Relaxed structures: R-3 CaPdF6(01-12) on R-3m Al4C3(0001)

2 cells of CaPdF6(01-12) on 6 of Al4C3(0001), with [01-1-1] along [10-10]; the film is strained by +1.1% and −1.2% in the plane and +0.5% along its normal. The learned potential PET-MAD placed the film on the substrate, for up to three pairs of terminations. DFT then relaxed up to 6 Å on each side of the interface, with the rest of the substrate held and the rest of the film rigid, and the same atoms of each slab alone.

The interface (72 Al, 54 C, 10 Ca, 60 F and 10 Pd atoms), relaxed in r2SCAN+rVV10:
206
Lattice="0 5.7685 0 -9.9913 0 0 0 0 57.6" pbc="T T F"
Al -6.662 1.918 7.038
Al -3.332 1.918 7.038
Al -0.002 1.918 7.038
Al -8.328 4.802 7.038
Al -4.997 4.802 7.038
Al -1.667 4.802 7.038
C -8.328 2.879 7.275
C -4.997 2.879 7.275
C -1.667 2.879 7.275
C -6.663 5.763 7.275
C -3.332 5.763 7.275
C -0.002 5.763 7.275
Al -8.324 2.881 9.217
Al -4.994 2.881 9.217
Al -1.663 2.881 9.217
Al -9.989 5.765 9.217
Al -6.659 5.765 9.217
Al -3.328 5.765 9.217
C -6.661 1.919 10.224
C -3.33 1.919 10.224
C 0 1.919 10.224
C -8.326 4.804 10.224
C -4.996 4.804 10.224
C -1.665 4.804 10.224
Al -8.325 0.957 11.205
Al -4.994 0.957 11.205
Al -1.664 0.957 11.205
Al -9.99 3.841 11.205
Al -6.66 3.841 11.205
Al -3.329 3.841 11.205
C -8.326 0.961 13.114
C -4.996 0.961 13.114
C -1.665 0.961 13.114
C -6.661 3.846 13.114
C -3.33 3.846 13.114
C 0 3.846 13.114
Al -6.661 1.923 13.452
Al -3.33 1.923 13.452
Al 0 1.923 13.452
Al -8.326 4.807 13.452
Al -4.996 4.807 13.452
Al -1.665 4.807 13.452
Al -8.326 0.961 15.27
Al -4.996 0.961 15.27
Al -1.665 0.961 15.27
Al -6.661 3.846 15.27
Al -3.33 3.846 15.27
Al 0 3.846 15.27
C -6.661 1.923 15.607
C -3.33 1.923 15.607
C 0 1.923 15.607
C -8.326 4.807 15.607
C -4.996 4.807 15.607
C -1.665 4.807 15.607
Al -6.661 1.923 17.519
Al -3.33 1.923 17.519
Al 0 1.923 17.519
Al -8.326 4.807 17.519
Al -4.996 4.807 17.519
Al -1.665 4.807 17.519
C -8.326 0.961 18.511
C -4.996 0.961 18.511
C -1.665 0.961 18.511
C -6.661 3.846 18.511
C -3.33 3.846 18.511
C 0 3.846 18.511
Al -6.661 0 19.502
Al -3.33 0 19.502
Al 0 0 19.502
Al -8.326 2.884 19.502
Al -4.996 2.884 19.502
Al -1.665 2.884 19.502
C -6.661 0 21.414
C -3.33 0 21.414
C 0 0 21.414
C -8.326 2.884 21.414
C -4.996 2.884 21.414
C -1.665 2.884 21.414
Al -8.326 0.961 21.751
Al -4.996 0.961 21.751
Al -1.665 0.961 21.751
Al -6.661 3.846 21.751
Al -3.33 3.846 21.751
Al 0 3.846 21.751
Al -6.661 0 23.57
Al -3.33 0 23.57
Al 0 0 23.57
Al -8.326 2.884 23.57
Al -4.996 2.884 23.57
Al -1.665 2.884 23.57
C -8.326 0.961 23.907
C -4.996 0.961 23.907
C -1.665 0.961 23.907
C -6.661 3.846 23.907
C -3.33 3.846 23.907
C 0 3.846 23.907
Al -8.332 0.962 25.83
Al -4.991 0.962 25.831
Al -1.659 0.979 25.836
Al -9.984 3.847 25.834
Al -6.666 3.847 25.832
Al -3.331 3.839 25.834
C -9.986 0.014 26.793
C -3.332 0.003 26.789
C -8.323 2.892 26.797
C -4.996 2.876 26.793
C -1.661 2.884 26.804
C -6.663 5.768 26.784
Al -9.961 1.949 27.845
Al -6.665 1.912 27.81
Al -3.342 1.913 27.843
Al -8.322 4.825 27.822
Al -5.004 4.797 27.805
Al -1.665 4.818 27.792
C -6.689 1.89 29.732
C -5.016 4.766 29.717
C -1.652 4.822 29.703
C -8.344 4.867 29.749
C -3.336 1.9 29.779
C -9.929 1.992 29.786
Al -0.032 0.045 30.338
Al -1.684 2.915 30.315
Al -5.015 2.871 30.42
Al -3.362 5.73 30.374
Al -6.628 5.765 30.436
Al -8.25 2.961 30.466
F -0.277 0.039 32.114
F -5.217 2.955 32.119
F -1.577 2.95 32.093
F -3.293 5.521 32.077
F -7.998 3.161 32.165
F -6.582 5.689 32.152
Pd -0.161 1.822 33.187
Ca -6.32 4.131 33.823
Ca -1.95 4.701 33.754
F -2.348 1.08 34.208
F -3.695 3.452 34.174
F -8.942 0.9 34.294
F -0.145 3.418 34.301
Pd -4.225 1.619 34.509
F -4.878 5.576 34.682
F -6.008 2.275 35.149
F -7.242 4.673 35.845
F -2.044 4.642 35.964
F -3.671 0.904 36.939
F -8.708 0.893 37.007
F -9.577 4.028 36.969
F -4.563 4.009 36.959
Ca -5.571 2.075 37.501
Ca -0.532 2.09 37.579
Pd -8.025 4.961 37.561
Pd -3.018 4.963 37.571
F -6.483 0.126 38.209
F -1.488 0.126 38.209
F -7.337 3.277 38.16
F -2.342 3.277 38.16
F -8.845 5.266 39.25
F -3.849 5.266 39.25
F -9.691 2.382 39.634
F -4.696 2.382 39.634
F -7.055 1.759 40.678
F -2.059 1.759 40.678
F -6.203 4.372 40.725
F -1.207 4.372 40.725
Pd -5.52 2.692 41.334
Pd -0.524 2.692 41.334
Ca -8.019 5.577 41.331
Ca -3.023 5.577 41.331
F -9.835 1.009 41.941
F -4.84 1.009 41.941
F -8.981 3.627 41.99
F -3.986 3.627 41.99
F -6.347 2.998 43.031
F -1.351 2.998 43.031
F -7.194 0.115 43.415
F -2.198 0.115 43.415
F -8.701 2.104 44.506
F -3.705 2.104 44.506
F -9.553 5.259 44.46
F -4.557 5.259 44.46
Pd -8.018 0.424 45.115
Pd -3.022 0.424 45.115
Ca -5.521 3.309 45.113
Ca -0.526 3.309 45.113
F -7.337 4.513 45.731
F -2.342 4.513 45.731
F -6.493 1.368 45.784
F -1.498 1.368 45.784
F -8.889 0.725 46.791
F -3.894 0.725 46.791
F -9.719 3.584 47.218
F -4.724 3.584 47.218
F -7.092 2.975 48.333
F -2.096 2.975 48.333
F -6.245 5.618 48.3
F -1.249 5.618 48.3
Ca -8.097 1.03 48.816
Ca -3.101 1.03 48.816
Pd -5.558 3.947 48.94
Pd -0.563 3.947 48.94
F -9.85 2.266 49.575
F -4.855 2.266 49.575
F -9.014 4.909 49.551
F -4.019 4.909 49.551
F -6.406 4.303 50.577
F -1.41 4.303 50.577

The strained slab of R-3 CaPdF6(01-12) alone (10 Ca, 60 F and 10 Pd atoms), relaxed in r2SCAN+rVV10:
80
Lattice="0 5.7685 0 -9.9913 0 0 0 0 32" pbc="T T F"
F -9.651 1.092 6.766
F -4.657 1.095 6.764
F -7.032 0.477 7.802
F -2.037 0.478 7.802
F -6.213 3.115 7.756
F -1.214 3.115 7.755
Pd -5.497 1.446 8.4
Pd -0.501 1.446 8.4
Ca -2.958 4.35 8.514
Ca -7.956 4.35 8.514
F -8.961 2.422 9.009
F -3.966 2.424 9.008
F -9.792 5.548 9.042
F -4.794 5.548 9.04
F -6.341 1.822 10.115
F -1.346 1.824 10.115
F -7.172 4.671 10.553
F -2.175 4.672 10.554
F -8.716 0.883 11.627
F -3.72 0.883 11.627
F -9.562 4.036 11.573
F -4.567 4.036 11.573
Ca -5.551 2.085 12.199
Ca -0.556 2.085 12.199
Pd -8.034 4.973 12.234
Pd -3.038 4.973 12.234
F -7.357 3.291 12.831
F -2.361 3.291 12.831
F -6.503 0.14 12.88
F -1.507 0.14 12.88
F -8.864 5.28 13.921
F -3.869 5.28 13.921
F -9.711 2.396 14.305
F -4.715 2.396 14.305
F -7.075 1.772 15.35
F -2.079 1.772 15.35
F -6.223 4.386 15.396
F -1.227 4.386 15.396
Pd -5.54 2.705 16.005
Pd -0.544 2.705 16.005
Ca -8.039 5.59 16.003
Ca -3.043 5.59 16.003
F -9.855 1.023 16.612
F -4.859 1.023 16.612
F -9.001 3.64 16.662
F -4.005 3.64 16.662
F -6.367 3.012 17.703
F -1.371 3.012 17.703
F -7.213 0.128 18.087
F -2.217 0.128 18.087
F -9.572 5.273 19.131
F -4.577 5.273 19.131
F -8.72 2.118 19.178
F -3.725 2.118 19.178
Pd -8.037 0.438 19.786
Pd -3.042 0.438 19.786
Ca -5.541 3.323 19.784
Ca -0.545 3.323 19.784
F -7.357 4.527 20.402
F -2.361 4.527 20.402
F -6.513 1.382 20.456
F -1.517 1.382 20.456
F -8.909 0.739 21.462
F -3.913 0.739 21.462
F -9.739 3.597 21.889
F -4.743 3.597 21.889
F -7.111 2.989 23.004
F -2.116 2.989 23.004
F -6.264 5.631 22.971
F -1.268 5.631 22.971
Ca -8.116 1.044 23.488
Ca -3.12 1.044 23.488
Pd -5.578 3.961 23.611
Pd -0.582 3.961 23.611
F -9.87 2.28 24.247
F -4.874 2.28 24.247
F -9.034 4.923 24.223
F -4.038 4.923 24.223
F -6.425 4.317 25.249
F -1.43 4.317 25.249
